Relaxed structures from a DFT study of these cases:
- the reaction Ti* + 4 F* → Ti vacancy + TiF4(g) at a top Ti atom (originally bonded to 4 O and 2 F) on fluorinated anatase TiO2(101), with 10.3 F per nm²
- the reaction Ti* + 4 F* + HCl(g) → Ti vacancy + TiF3Cl(g) + HF(g) at a top Ti atom (originally bonded to 4 O and 2 F) on fluorinated anatase TiO2(101), with 10.3 F per nm²
- the reaction TiCl* + 3 F* → Ti vacancy + TiF3Cl(g) at a top Ti atom (originally bonded to 4 O and 2 F) on fluorinated anatase TiO2(101), with 10.3 F per nm²
- the reaction Ti* + F* + SiCl4(g) → TiCl* + SiFCl3(g) at a top Ti atom (originally bonded to 4 O and 2 F) on fluorinated anatase TiO2(101), with 10.3 F per nm²
- the reaction Ti* + F* + HCl(g) → TiCl* + HF(g) at a top Ti atom (originally bonded to 4 O and 2 F) on fluorinated anatase TiO2(101), with 10.3 F per nm²
- the reaction Ti* + 4 F* + SiCl4(g) → Ti vacancy + TiF3Cl(g) + SiFCl3(g) at a top Ti atom (originally bonded to 4 O and 2 F) on fluorinated anatase TiO2(101), with 10.3 F per nm²
- a top Ti atom (originally bonded to 4 O and 2 F) carrying 1 Cl (the surface has 1 F fewer) on fluorinated anatase TiO2(101), with 10.3 F per nm²

They can include metastable forms and reference structures, such as a clean host or a free molecule. Learned potentials proposed many of the starting structures, and made any amorphous part.

A slab (24 F, 84 O and 48 Ti atoms), relaxed in r2SCAN+rVV10 with the first 42 atoms held:
156
Lattice="11.3252 0 0 0 10.2475 0 0 0 35" pbc="T T F"
F 3.767 3.546 6.002
F 7.538 3.544 6.002
F 11.314 3.545 6
F 1.879 8.669 6.002
F 5.65 8.667 6.001
F 9.429 8.669 6.001
F 3.764 1.224 7.089
F 7.542 1.224 7.09
F 11.317 1.224 7.089
F 1.877 6.347 7.089
F 5.652 6.347 7.089
F 9.429 6.348 7.089
Ti 3.766 3.128 7.697
Ti 7.542 3.128 7.697
Ti 11.317 3.127 7.695
Ti 1.878 8.25 7.697
Ti 5.652 8.25 7.696
Ti 9.428 8.251 7.696
O 1.878 3.411 7.979
O 5.653 3.412 7.981
O 9.428 3.411 7.98
O 3.765 8.535 7.982
O 7.541 8.535 7.98
O 11.316 8.536 7.98
O 3.765 4.921 8.495
O 7.541 4.921 8.493
O 11.316 4.92 8.493
O 1.878 10.044 8.495
O 5.653 10.044 8.493
O 9.428 10.045 8.494
Ti 3.766 0.142 8.724
Ti 7.541 0.141 8.724
Ti 11.317 0.142 8.724
Ti 1.879 5.265 8.725
Ti 5.654 5.265 8.725
Ti 9.43 5.266 8.725
O 3.767 1.957 9.402
O 7.542 1.957 9.403
O 11.316 1.958 9.403
O 1.879 7.081 9.402
O 5.655 7.081 9.403
O 9.43 7.081 9.403
O 1.877 4.925 10.568
O 5.654 4.926 10.568
O 9.429 4.926 10.568
O 3.766 10.05 10.567
O 7.54 10.05 10.567
O 11.315 10.05 10.567
Ti 3.766 1.679 11.264
Ti 7.541 1.678 11.264
Ti 11.316 1.679 11.264
Ti 1.879 6.802 11.265
Ti 5.653 6.802 11.264
Ti 9.427 6.802 11.264
O 1.879 2.027 11.464
O 5.654 2.027 11.464
O 9.429 2.027 11.464
O 3.766 7.151 11.464
O 7.542 7.15 11.464
O 11.317 7.151 11.465
O 3.766 3.504 12.03
O 7.541 3.504 12.03
O 11.316 3.504 12.031
O 1.879 8.628 12.031
O 5.654 8.628 12.031
O 9.429 8.628 12.03
Ti 1.879 3.854 12.223
Ti 5.654 3.855 12.223
Ti 9.429 3.856 12.222
Ti 3.766 8.98 12.222
Ti 7.541 8.979 12.223
Ti 11.316 8.978 12.221
O 3.766 0.591 12.905
O 7.541 0.591 12.906
O 11.317 0.591 12.906
O 1.88 5.715 12.906
O 5.654 5.715 12.906
O 9.429 5.714 12.906
O 1.878 3.559 14.096
O 5.653 3.56 14.096
O 9.428 3.56 14.096
O 3.766 8.684 14.096
O 7.541 8.683 14.096
O 11.316 8.684 14.096
Ti 3.766 0.292 14.773
Ti 7.54 0.294 14.774
Ti 11.315 0.292 14.772
Ti 1.878 5.417 14.774
Ti 5.653 5.417 14.774
Ti 9.428 5.416 14.774
O 1.879 0.647 14.97
O 5.654 0.647 14.97
O 9.429 0.647 14.97
O 3.766 5.771 14.971
O 7.541 5.771 14.971
O 11.317 5.77 14.97
O 3.767 2.121 15.544
O 7.541 2.12 15.544
O 11.316 2.121 15.544
O 1.878 7.245 15.543
O 5.653 7.245 15.544
O 9.429 7.244 15.544
Ti 1.879 2.464 15.749
Ti 9.43 2.465 15.75
Ti 7.542 7.588 15.749
Ti 5.654 2.464 15.751
Ti 3.768 7.588 15.751
Ti 11.317 7.588 15.751
O 1.879 4.353 16.428
O 5.654 4.353 16.429
O 9.429 4.353 16.429
O 3.766 9.477 16.428
O 7.542 9.477 16.428
O 11.317 9.477 16.429
O 1.878 2.2 17.611
O 5.654 2.199 17.612
O 9.43 2.2 17.611
O 3.766 7.323 17.611
O 7.542 7.324 17.612
O 11.317 7.323 17.611
Ti 1.879 4.044 18.26
Ti 5.654 4.046 18.262
Ti 9.429 4.044 18.261
Ti 3.766 9.169 18.261
Ti 7.542 9.168 18.26
Ti 11.317 9.169 18.261
O 3.766 4.383 18.504
O 7.542 4.383 18.505
O 11.316 4.383 18.505
O 1.879 9.506 18.505
O 5.654 9.507 18.505
O 9.428 9.507 18.504
O 3.766 0.758 19.036
O 7.542 0.759 19.037
O 11.317 0.758 19.036
O 1.879 5.882 19.037
O 5.654 5.882 19.035
O 9.429 5.882 19.037
Ti 1.877 1.045 19.328
Ti 5.652 1.046 19.327
Ti 9.427 1.045 19.328
Ti 3.764 6.169 19.328
Ti 7.541 6.169 19.328
Ti 11.315 6.169 19.329
F 1.878 2.949 19.908
F 9.429 2.95 19.908
F 5.654 2.952 19.907
F 3.766 8.074 19.908
F 7.541 8.074 19.908
F 11.316 8.074 19.908
F 1.879 0.625 21.022
F 5.653 0.628 21.022
F 9.43 0.625 21.022
F 3.767 5.748 21.022
F 7.541 5.749 21.022
F 11.317 5.749 21.023

A slab (1 Cl, 23 F, 84 O and 48 Ti atoms), relaxed in r2SCAN+rVV10 with the first 42 atoms held:
156
Lattice="11.3252 0 0 0 10.2475 0 0 0 35" pbc="T T F"
F 3.767 3.546 6.002
F 7.538 3.544 6.002
F 11.314 3.545 6
F 1.879 8.669 6.002
F 5.65 8.667 6.001
F 9.429 8.669 6.001
F 3.764 1.224 7.089
F 7.542 1.224 7.09
F 11.317 1.224 7.089
F 1.877 6.347 7.089
F 5.652 6.347 7.089
F 9.429 6.348 7.089
Ti 3.766 3.128 7.697
Ti 7.542 3.128 7.697
Ti 11.317 3.127 7.695
Ti 1.878 8.25 7.697
Ti 5.652 8.25 7.696
Ti 9.428 8.251 7.696
O 1.878 3.411 7.979
O 5.653 3.412 7.981
O 9.428 3.411 7.98
O 3.765 8.535 7.982
O 7.541 8.535 7.98
O 11.316 8.536 7.98
O 3.765 4.921 8.495
O 7.541 4.921 8.493
O 11.316 4.92 8.493
O 1.878 10.044 8.495
O 5.653 10.044 8.493
O 9.428 10.045 8.494
Ti 3.766 0.142 8.724
Ti 7.541 0.141 8.724
Ti 11.317 0.142 8.724
Ti 1.879 5.265 8.725
Ti 5.654 5.265 8.725
Ti 9.43 5.266 8.725
O 3.767 1.957 9.402
O 7.542 1.957 9.403
O 11.316 1.958 9.403
O 1.879 7.081 9.402
O 5.655 7.081 9.403
O 9.43 7.081 9.403
O 1.877 4.926 10.568
O 5.654 4.926 10.568
O 9.429 4.926 10.568
O 3.766 10.05 10.568
O 7.54 10.05 10.567
O 11.316 10.05 10.568
Ti 3.766 1.679 11.263
Ti 7.541 1.677 11.263
Ti 11.316 1.679 11.263
Ti 1.879 6.802 11.265
Ti 5.654 6.803 11.264
Ti 9.428 6.803 11.264
O 1.879 2.027 11.464
O 5.654 2.027 11.465
O 9.429 2.027 11.464
O 3.766 7.151 11.464
O 7.542 7.151 11.464
O 11.317 7.151 11.465
O 3.766 3.504 12.03
O 7.541 3.504 12.03
O 11.316 3.505 12.031
O 1.879 8.629 12.031
O 5.654 8.628 12.031
O 9.429 8.628 12.031
Ti 1.879 3.855 12.223
Ti 5.654 3.855 12.223
Ti 9.429 3.855 12.222
Ti 3.766 8.98 12.222
Ti 7.541 8.979 12.225
Ti 11.316 8.979 12.222
O 3.766 0.591 12.905
O 7.542 0.59 12.906
O 11.317 0.592 12.906
O 1.88 5.715 12.905
O 5.654 5.715 12.906
O 9.429 5.715 12.905
O 1.878 3.561 14.097
O 5.654 3.56 14.095
O 9.428 3.56 14.096
O 3.766 8.685 14.096
O 7.541 8.682 14.097
O 11.316 8.685 14.096
Ti 3.766 0.293 14.773
Ti 7.541 0.292 14.774
Ti 11.316 0.293 14.773
Ti 1.878 5.418 14.774
Ti 5.653 5.418 14.773
Ti 9.429 5.418 14.773
O 1.879 0.648 14.972
O 5.654 0.647 14.97
O 9.429 0.647 14.971
O 3.766 5.773 14.97
O 7.541 5.771 14.972
O 11.317 5.772 14.969
O 3.767 2.122 15.545
O 7.541 2.121 15.543
O 11.316 2.122 15.544
O 1.878 7.246 15.544
O 5.653 7.245 15.546
O 9.429 7.244 15.546
Ti 5.654 2.465 15.749
Ti 9.429 2.465 15.749
Ti 1.879 2.465 15.751
Ti 3.767 7.589 15.751
Ti 7.542 7.586 15.755
Ti 11.317 7.59 15.75
O 1.879 4.356 16.43
O 5.652 4.354 16.426
O 9.431 4.354 16.427
O 3.767 9.478 16.429
O 7.542 9.476 16.43
O 11.316 9.478 16.429
O 1.879 2.203 17.613
O 5.656 2.202 17.611
O 9.428 2.202 17.611
O 3.764 7.325 17.612
O 7.542 7.322 17.615
O 11.32 7.325 17.612
Ti 1.879 4.048 18.262
Ti 5.654 4.049 18.259
Ti 9.429 4.047 18.258
Ti 3.766 9.171 18.261
Ti 7.542 9.166 18.262
Ti 11.317 9.171 18.261
O 3.766 4.388 18.503
O 7.542 4.389 18.499
O 11.316 4.387 18.504
O 1.879 9.51 18.504
O 5.654 9.508 18.506
O 9.429 9.508 18.505
O 3.767 0.76 19.036
O 7.542 0.759 19.037
O 11.316 0.76 19.036
O 5.657 5.888 19.029
O 9.427 5.889 19.031
O 1.879 5.881 19.05
Ti 1.877 1.048 19.327
Ti 5.654 1.048 19.325
Ti 9.427 1.047 19.326
Ti 3.767 6.172 19.328
Ti 7.541 6.162 19.343
Ti 11.313 6.172 19.328
F 1.879 2.953 19.909
F 5.653 2.956 19.905
F 9.429 2.954 19.905
F 3.765 8.076 19.909
F 7.541 8.074 19.908
F 11.318 8.077 19.909
F 1.879 0.629 21.022
F 5.654 0.634 21.021
F 9.429 0.631 21.021
F 3.79 5.751 21.022
F 11.294 5.751 21.023
Cl 7.541 5.586 21.457

A slab (1 Cl, 23 F, 84 O and 48 Ti atoms), relaxed in r2SCAN+rVV10 with the first 42 atoms held:
156
Lattice="11.3252 0 0 0 10.2475 0 0 0 35" pbc="T T F"
F 3.767 3.546 6.002
F 7.538 3.544 6.002
F 11.314 3.545 6
F 1.879 8.669 6.002
F 5.65 8.667 6.001
F 9.429 8.669 6.001
F 3.764 1.224 7.089
F 7.542 1.224 7.09
F 11.317 1.224 7.089
F 1.877 6.347 7.089
F 5.652 6.347 7.089
F 9.429 6.348 7.089
Ti 3.766 3.128 7.697
Ti 7.542 3.128 7.697
Ti 11.317 3.127 7.695
Ti 1.878 8.25 7.697
Ti 5.652 8.25 7.696
Ti 9.428 8.251 7.696
O 1.878 3.411 7.979
O 5.653 3.412 7.981
O 9.428 3.411 7.98
O 3.765 8.535 7.982
O 7.541 8.535 7.98
O 11.316 8.536 7.98
O 3.765 4.921 8.495
O 7.541 4.921 8.493
O 11.316 4.92 8.493
O 1.878 10.044 8.495
O 5.653 10.044 8.493
O 9.428 10.045 8.494
Ti 3.766 0.142 8.724
Ti 7.541 0.141 8.724
Ti 11.317 0.142 8.724
Ti 1.879 5.265 8.725
Ti 5.654 5.265 8.725
Ti 9.43 5.266 8.725
O 3.767 1.957 9.402
O 7.542 1.957 9.403
O 11.316 1.958 9.403
O 1.879 7.081 9.402
O 5.655 7.081 9.403
O 9.43 7.081 9.403
O 1.878 4.926 10.567
O 5.653 4.928 10.568
O 9.43 4.928 10.567
O 3.767 10.049 10.567
O 7.541 10.048 10.569
O 11.315 10.049 10.568
Ti 3.766 1.679 11.264
Ti 7.541 1.673 11.261
Ti 11.317 1.678 11.264
Ti 1.879 6.804 11.265
Ti 5.654 6.806 11.263
Ti 9.428 6.805 11.264
O 1.879 2.029 11.464
O 5.655 2.025 11.466
O 9.428 2.025 11.467
O 3.767 7.154 11.463
O 7.541 7.154 11.461
O 11.316 7.153 11.464
O 3.767 3.505 12.03
O 7.541 3.504 12.024
O 11.315 3.505 12.03
O 1.879 8.629 12.037
O 5.655 8.629 12.035
O 9.428 8.629 12.034
Ti 1.879 3.856 12.221
Ti 5.657 3.856 12.219
Ti 9.427 3.856 12.219
Ti 3.767 8.981 12.224
Ti 7.541 8.975 12.237
Ti 11.316 8.979 12.224
O 3.764 0.591 12.904
O 7.542 0.585 12.908
O 11.32 0.591 12.905
O 1.88 5.719 12.902
O 5.663 5.721 12.905
O 9.42 5.72 12.905
O 1.878 3.568 14.094
O 5.661 3.567 14.091
O 9.421 3.567 14.091
O 3.774 8.684 14.099
O 7.541 8.673 14.112
O 11.309 8.684 14.1
Ti 3.765 0.294 14.774
Ti 7.541 0.293 14.773
Ti 11.318 0.293 14.774
Ti 1.878 5.428 14.771
Ti 5.656 5.429 14.771
Ti 9.425 5.429 14.771
O 5.653 0.648 14.968
O 9.43 0.648 14.968
O 1.879 0.65 14.969
O 3.768 5.791 14.958
O 7.542 5.782 14.994
O 11.315 5.79 14.957
O 3.765 2.126 15.531
O 7.541 2.122 15.544
O 11.318 2.126 15.531
O 1.879 7.25 15.556
O 5.661 7.247 15.581
O 9.422 7.246 15.581
Ti 1.879 2.47 15.744
Ti 5.652 2.468 15.738
Ti 9.432 2.467 15.738
Ti 3.767 7.597 15.759
Ti 7.542 7.598 15.8
Ti 11.318 7.596 15.759
O 1.88 4.363 16.421
O 5.63 4.358 16.413
O 9.454 4.358 16.413
O 0.001 9.483 16.431
O 3.757 9.483 16.431
O 7.542 9.485 16.429
O 1.879 2.21 17.607
O 5.637 2.206 17.599
O 9.446 2.206 17.599
O 3.766 7.333 17.621
O 11.316 7.333 17.62
O 7.542 7.368 17.704
Ti 9.438 4.049 18.24
Ti 5.647 4.05 18.241
Ti 1.88 4.051 18.253
Ti 3.767 9.183 18.268
Ti 7.542 9.207 18.268
Ti 11.317 9.183 18.268
O 7.542 4.362 18.435
O 3.759 4.395 18.497
O 11.324 4.395 18.496
O 1.879 9.516 18.516
O 5.65 9.544 18.483
O 9.433 9.544 18.483
O 3.762 0.774 19.043
O 7.542 0.805 19.027
O 11.322 0.774 19.043
O 1.879 5.893 19.045
O 5.657 5.865 19.04
O 9.427 5.866 19.041
Ti 1.878 1.059 19.338
Ti 5.65 1.071 19.322
Ti 9.431 1.071 19.323
Ti 3.765 6.176 19.326
Ti 11.316 6.176 19.327
Ti 7.541 6.087 19.38
F 1.879 2.962 19.907
F 5.651 2.97 19.898
F 9.433 2.969 19.898
F 3.79 8.088 19.91
F 11.293 8.088 19.909
Cl 7.542 8.204 20.501
F 1.879 0.638 21.031
F 5.657 0.64 21.015
F 9.427 0.638 21.015
F 7.54 5.382 20.982
F 3.772 5.765 21.023
F 11.313 5.765 21.023

A slab (20 F, 84 O and 47 Ti atoms), relaxed in r2SCAN+rVV10 with the first 42 atoms held:
151
Lattice="11.3252 0 0 0 10.2475 0 0 0 35" pbc="T T F"
F 3.767 3.546 6.002
F 7.538 3.544 6.002
F 11.314 3.545 6
F 1.879 8.669 6.002
F 5.65 8.667 6.001
F 9.429 8.669 6.001
F 3.764 1.224 7.089
F 7.542 1.224 7.09
F 11.317 1.224 7.089
F 1.877 6.347 7.089
F 5.652 6.347 7.089
F 9.429 6.348 7.089
Ti 3.766 3.128 7.697
Ti 7.542 3.128 7.697
Ti 11.317 3.127 7.695
Ti 1.878 8.25 7.697
Ti 5.652 8.25 7.696
Ti 9.428 8.251 7.696
O 1.878 3.411 7.979
O 5.653 3.412 7.981
O 9.428 3.411 7.98
O 3.765 8.535 7.982
O 7.541 8.535 7.98
O 11.316 8.536 7.98
O 3.765 4.921 8.495
O 7.541 4.921 8.493
O 11.316 4.92 8.493
O 1.878 10.044 8.495
O 5.653 10.044 8.493
O 9.428 10.045 8.494
Ti 3.766 0.142 8.724
Ti 7.541 0.141 8.724
Ti 11.317 0.142 8.724
Ti 1.879 5.265 8.725
Ti 5.654 5.265 8.725
Ti 9.43 5.266 8.725
O 3.767 1.957 9.402
O 7.542 1.957 9.403
O 11.316 1.958 9.403
O 1.879 7.081 9.402
O 5.655 7.081 9.403
O 9.43 7.081 9.403
O 1.877 4.92 10.563
O 5.657 4.922 10.569
O 9.425 4.922 10.565
O 3.767 10.048 10.567
O 7.541 10.045 10.562
O 11.315 10.047 10.565
Ti 3.778 1.692 11.269
Ti 7.536 1.658 11.281
Ti 11.31 1.692 11.271
Ti 1.882 6.79 11.272
Ti 5.669 6.781 11.271
Ti 9.408 6.81 11.28
O 1.879 2.023 11.457
O 5.655 2.023 11.467
O 9.428 2.027 11.464
O 3.767 7.146 11.464
O 7.539 7.141 11.465
O 11.318 7.148 11.462
O 3.77 3.504 12.025
O 7.542 3.503 12.041
O 11.312 3.505 12.024
O 1.88 8.624 12.026
O 5.654 8.626 12.025
O 9.428 8.628 12.023
Ti 1.882 3.849 12.205
Ti 9.418 3.88 12.182
Ti 3.776 8.982 12.175
Ti 7.533 9.009 12.243
Ti 11.318 8.979 12.167
Ti 5.661 3.864 12.252
O 0 0.581 12.907
O 3.767 0.586 12.91
O 7.532 0.578 12.907
O 1.881 5.69 12.907
O 5.656 5.698 12.918
O 9.426 5.705 12.91
O 1.885 3.509 14.074
O 5.647 3.538 14.116
O 9.428 3.55 14.084
O 3.775 8.668 14.072
O 7.54 8.665 14.093
O 11.306 8.661 14.07
Ti 3.79 0.298 14.776
Ti 11.307 0.292 14.773
Ti 1.883 5.347 14.786
Ti 5.683 5.349 14.821
Ti 9.391 5.406 14.821
Ti 7.527 0.223 14.862
O 1.88 0.599 14.982
O 5.65 0.626 14.992
O 9.427 0.632 14.953
O 3.773 5.726 14.96
O 11.316 5.735 14.951
O 7.54 5.754 14.954
O 11.313 2.102 15.5
O 1.882 7.212 15.488
O 5.65 7.223 15.543
O 9.434 7.222 15.549
O 3.763 2.096 15.556
O 7.541 2.104 15.564
Ti 9.399 2.494 15.63
Ti 0.005 7.568 15.596
Ti 3.784 7.566 15.604
Ti 1.873 2.427 15.721
Ti 5.658 2.457 15.848
Ti 7.532 7.614 15.796
O 1.872 4.272 16.404
O 3.777 9.407 16.433
O 11.324 9.411 16.436
O 7.539 9.452 16.444
O 5.711 4.325 16.482
O 9.378 4.319 16.454
O 9.491 2.064 17.529
O 0.043 7.191 17.542
O 3.733 7.198 17.535
O 1.836 2.077 17.618
O 5.634 2.099 17.641
O 7.532 7.265 17.605
Ti 1.885 3.871 18.272
O 0.056 4.321 18.315
O 3.696 4.337 18.3
Ti 3.797 9.119 18.254
Ti 11.31 9.086 18.258
Ti 5.755 4.082 18.409
Ti 9.339 4.105 18.378
O 9.432 9.419 18.438
O 7.559 4.004 18.53
Ti 7.545 8.844 18.457
O 1.871 9.391 18.5
O 5.669 9.415 18.528
O 3.755 0.637 19.006
Ti 9.401 1.052 18.951
Ti 0.039 6.107 19.004
Ti 3.735 6.121 19.002
O 11.293 0.589 19.147
O 7.586 0.742 19.171
Ti 1.887 0.91 19.324
Ti 5.709 0.977 19.292
O 5.452 5.672 19.309
O 9.623 5.659 19.295
O 1.875 5.662 19.383
F 9.578 2.744 19.908
F 1.886 2.812 19.934
F 5.488 2.884 19.927
F 0.012 7.882 19.887
F 3.712 7.903 19.873
F 7.619 8.308 20.135
F 1.927 0.493 21.028
F 5.582 0.6 21.004

A slab (20 F, 84 O and 47 Ti atoms), relaxed in r2SCAN+rVV10 with the first 42 atoms held:
151
Lattice="11.3252 0 0 0 10.2475 0 0 0 35" pbc="T T F"
F 3.767 3.546 6.002
F 7.538 3.544 6.002
F 11.314 3.545 6
F 1.879 8.669 6.002
F 5.65 8.667 6.001
F 9.429 8.669 6.001
F 3.764 1.224 7.089
F 7.542 1.224 7.09
F 11.317 1.224 7.089
F 1.877 6.347 7.089
F 5.652 6.347 7.089
F 9.429 6.348 7.089
Ti 3.766 3.128 7.697
Ti 7.542 3.128 7.697
Ti 11.317 3.127 7.695
Ti 1.878 8.25 7.697
Ti 5.652 8.25 7.696
Ti 9.428 8.251 7.696
O 1.878 3.411 7.979
O 5.653 3.412 7.981
O 9.428 3.411 7.98
O 3.765 8.535 7.982
O 7.541 8.535 7.98
O 11.316 8.536 7.98
O 3.765 4.921 8.495
O 7.541 4.921 8.493
O 11.316 4.92 8.493
O 1.878 10.044 8.495
O 5.653 10.044 8.493
O 9.428 10.045 8.494
Ti 3.766 0.142 8.724
Ti 7.541 0.141 8.724
Ti 11.317 0.142 8.724
Ti 1.879 5.265 8.725
Ti 5.654 5.265 8.725
Ti 9.43 5.266 8.725
O 3.767 1.957 9.402
O 7.542 1.957 9.403
O 11.316 1.958 9.403
O 1.879 7.081 9.402
O 5.655 7.081 9.403
O 9.43 7.081 9.403
O 1.877 4.923 10.565
O 5.652 4.924 10.57
O 9.429 4.924 10.571
O 3.767 10.047 10.56
O 7.542 10.049 10.563
O 11.313 10.046 10.568
Ti 3.778 1.684 11.285
Ti 7.535 1.691 11.251
Ti 11.309 1.673 11.267
Ti 1.887 6.816 11.276
Ti 5.649 6.778 11.271
Ti 9.43 6.789 11.269
O 1.875 2.03 11.457
O 5.655 2.029 11.463
O 9.429 2.029 11.463
O 3.769 7.141 11.462
O 7.542 7.145 11.469
O 11.315 7.142 11.468
O 3.766 3.504 12.034
O 7.541 3.507 12.038
O 11.314 3.503 12.033
O 1.88 8.628 12.017
O 5.653 8.626 12.023
O 9.431 8.624 12.029
Ti 1.875 3.864 12.166
Ti 9.426 3.856 12.235
Ti 3.778 9.011 12.18
Ti 7.539 8.963 12.218
Ti 11.311 8.974 12.215
Ti 5.657 3.865 12.264
O 3.768 0.576 12.904
O 7.538 0.605 12.879
O 11.314 0.573 12.91
O 1.874 5.709 12.911
O 5.667 5.7 12.924
O 9.425 5.704 12.923
O 1.882 3.542 14.062
O 5.65 3.543 14.121
O 9.424 3.54 14.106
O 3.759 8.66 14.06
O 7.543 8.706 14.09
O 11.323 8.655 14.101
Ti 7.522 0.343 14.714
Ti 3.79 0.26 14.844
Ti 11.297 0.254 14.78
Ti 1.894 5.422 14.789
Ti 5.657 5.352 14.829
Ti 9.419 5.374 14.799
O 9.426 0.646 14.943
O 1.873 0.609 14.959
O 5.654 0.649 14.96
O 3.771 5.732 14.966
O 7.545 5.749 15.004
O 11.313 5.745 14.984
O 3.755 2.097 15.546
O 11.319 2.098 15.512
O 1.883 7.223 15.539
O 5.659 7.239 15.506
O 7.541 2.117 15.589
Ti 1.872 2.463 15.58
O 9.427 7.228 15.553
Ti 3.793 7.636 15.633
Ti 11.302 7.554 15.739
Ti 9.434 2.438 15.776
Ti 7.537 7.577 15.755
Ti 5.646 2.457 15.876
O 1.852 4.287 16.419
O 3.809 9.406 16.419
O 7.556 9.549 16.388
O 5.675 4.318 16.492
O 9.435 4.303 16.455
O 11.245 9.433 16.456
O 1.856 2.07 17.532
O 3.822 7.192 17.527
O 9.517 2.108 17.633
O 0.001 7.24 17.632
O 7.514 7.426 17.601
O 5.576 2.073 17.655
Ti 7.536 9.155 18.112
Ti 9.348 3.933 18.291
Ti 1.921 3.985 18.264
Ti 11.283 9.059 18.284
Ti 5.761 4.083 18.421
O 3.707 4.243 18.441
O 1.869 9.438 18.371
O 7.579 4.003 18.494
O 0.009 4.337 18.535
Ti 3.778 9.011 18.463
O 5.679 9.448 18.569
O 9.405 9.424 18.586
Ti 1.87 1.02 18.964
F 9.459 5.799 19.03
O 7.553 0.767 19.089
Ti 3.817 6.233 19.054
O 0.033 0.614 19.2
O 3.707 0.607 19.223
O 5.539 5.69 19.249
O 1.909 5.753 19.175
Ti 5.671 0.994 19.348
Ti 0.064 6.054 19.325
Ti 9.409 0.975 19.392
F 1.873 2.721 19.902
O 3.712 7.888 19.872
F 0.058 7.994 19.927
F 5.566 2.889 19.967
F 9.541 2.854 19.96
F 11.21 5.675 21.028
F 9.391 0.537 21.089
F 5.698 0.594 21.062

A molecule (1 Cl, 3 F and 1 Ti atoms), relaxed in r2SCAN+rVV10:
5
pbc="F F F"
Ti 0.019 -0.044 0.067
F 0.922 -1.465 -0.39
F -1.448 -0.534 0.876
F 0.98 0.918 1.16
Cl -0.473 1.125 -1.712

A slab (20 F, 84 O and 47 Ti atoms), relaxed in r2SCAN+rVV10 with the first 42 atoms held:
151
Lattice="11.3252 0 0 0 10.2475 0 0 0 35" pbc="T T F"
F 3.767 3.546 6.002
F 7.538 3.544 6.002
F 11.314 3.545 6
F 1.879 8.669 6.002
F 5.65 8.667 6.001
F 9.429 8.669 6.001
F 3.764 1.224 7.089
F 7.542 1.224 7.09
F 11.317 1.224 7.089
F 1.877 6.347 7.089
F 5.652 6.347 7.089
F 9.429 6.348 7.089
Ti 3.766 3.128 7.697
Ti 7.542 3.128 7.697
Ti 11.317 3.127 7.695
Ti 1.878 8.25 7.697
Ti 5.652 8.25 7.696
Ti 9.428 8.251 7.696
O 1.878 3.411 7.979
O 5.653 3.412 7.981
O 9.428 3.411 7.98
O 3.765 8.535 7.982
O 7.541 8.535 7.98
O 11.316 8.536 7.98
O 3.765 4.921 8.495
O 7.541 4.921 8.493
O 11.316 4.92 8.493
O 1.878 10.044 8.495
O 5.653 10.044 8.493
O 9.428 10.045 8.494
Ti 3.766 0.142 8.724
Ti 7.541 0.141 8.724
Ti 11.317 0.142 8.724
Ti 1.879 5.265 8.725
Ti 5.654 5.265 8.725
Ti 9.43 5.266 8.725
O 3.767 1.957 9.402
O 7.542 1.957 9.403
O 11.316 1.958 9.403
O 1.879 7.081 9.402
O 5.655 7.081 9.403
O 9.43 7.081 9.403
O 1.877 4.921 10.563
O 5.655 4.923 10.569
O 9.427 4.923 10.569
O 3.768 10.05 10.567
O 11.314 10.049 10.567
O 7.54 10.051 10.564
Ti 3.776 1.697 11.27
Ti 7.541 1.694 11.253
Ti 11.307 1.697 11.27
Ti 1.879 6.788 11.273
Ti 5.656 6.779 11.272
Ti 9.426 6.779 11.272
O 1.879 2.026 11.455
O 5.655 2.03 11.464
O 9.427 2.031 11.463
O 3.766 7.145 11.465
O 7.541 7.146 11.469
O 11.317 7.145 11.466
O 3.769 3.506 12.031
O 7.541 3.508 12.046
O 11.313 3.506 12.031
O 1.879 8.624 12.022
O 5.652 8.625 12.024
O 9.431 8.625 12.024
Ti 1.879 3.851 12.212
Ti 3.769 8.986 12.176
Ti 7.54 8.969 12.217
Ti 11.312 8.985 12.176
Ti 5.659 3.867 12.257
Ti 9.424 3.867 12.256
O 3.765 0.589 12.908
O 7.542 0.606 12.885
O 11.318 0.59 12.909
O 1.879 5.693 12.907
O 5.66 5.703 12.918
O 9.423 5.703 12.918
O 1.879 3.512 14.076
O 5.646 3.547 14.12
O 9.435 3.547 14.12
O 3.769 8.676 14.074
O 7.541 8.709 14.09
O 11.314 8.676 14.074
Ti 7.541 0.351 14.723
Ti 3.789 0.313 14.777
Ti 11.293 0.313 14.777
Ti 5.67 5.349 14.826
Ti 9.413 5.349 14.826
Ti 1.878 5.352 14.793
O 1.879 0.606 14.989
O 5.657 0.653 14.971
O 9.426 0.653 14.972
O 3.772 5.735 14.958
O 11.311 5.734 14.958
O 7.541 5.765 14.965
O 1.878 7.219 15.49
O 5.652 7.233 15.529
O 9.431 7.233 15.528
O 3.767 2.103 15.552
O 7.541 2.127 15.579
O 11.316 2.104 15.552
Ti 3.775 7.575 15.604
Ti 11.31 7.575 15.603
Ti 1.879 2.437 15.731
Ti 7.542 7.577 15.732
Ti 5.66 2.471 15.866
Ti 9.424 2.47 15.865
O 1.879 4.285 16.399
O 3.812 9.42 16.436
O 11.271 9.421 16.436
O 7.542 9.535 16.396
O 5.708 4.34 16.485
O 9.375 4.339 16.485
O 0.022 7.211 17.537
O 3.734 7.211 17.536
O 1.878 2.101 17.618
O 7.542 7.388 17.585
O 5.616 2.118 17.654
O 9.468 2.119 17.654
Ti 7.541 9.107 18.114
Ti 1.879 3.899 18.281
O 0.064 4.364 18.287
O 3.694 4.364 18.287
Ti 3.789 9.116 18.256
Ti 11.294 9.115 18.255
Ti 5.747 4.103 18.424
Ti 9.336 4.101 18.423
O 7.542 4.081 18.536
O 1.879 9.394 18.474
O 5.681 9.39 18.588
O 9.401 9.39 18.587
O 3.765 0.633 19.019
O 11.319 0.633 19.02
Ti 0.034 6.131 19.012
Ti 3.723 6.131 19.011
O 7.542 0.742 19.07
Ti 1.878 0.924 19.295
Ti 5.681 0.994 19.314
Ti 9.401 0.993 19.315
O 5.435 5.682 19.346
O 9.649 5.681 19.348
O 1.879 5.668 19.401
F 1.878 2.825 19.927
F 5.485 2.898 19.942
F 9.598 2.896 19.943
F 0.059 7.915 19.88
F 3.699 7.915 19.88
F 1.879 0.502 20.996
F 5.633 0.619 21.03
F 9.45 0.617 21.03
